Relaxed crystal structures

UTaC2 (R-3m), no spin, relaxed in r2SCAN:
{"group": "R-3m", "cell": {"a": 3.235, "c": 16.884}, "sites": [["U", "3a", 0, 0, 0], ["Ta", "3b", 0, 0, 0.5], ["C", "6c", 0, 0, 0.2413]]}

ThB2C (R-3m), relaxed in PBEsol:
{"group": "R-3m", "cell": {"a": 6.649, "c": 11.365}, "sites": [["Th", "3a", 0, 0, 0], ["Th", "6c", 0, 0, 0.3154], ["B", "18g", 0.2754, 0, 0.5], ["C", "9d", 0.5, 0, 0.5]]}

Cr2Rh4C (P-3m1), relaxed in r2SCAN:
{"group": "P-3m1", "cell": {"a": 2.72, "c": 13.1}, "sites": [["C", "1a", 0, 0, 0], ["Cr", "2d", "1/3", "2/3", 0.0885], ["Rh", "2c", 0, 0, 0.2459], ["Rh", "2d", "1/3", "2/3", 0.5822]]}
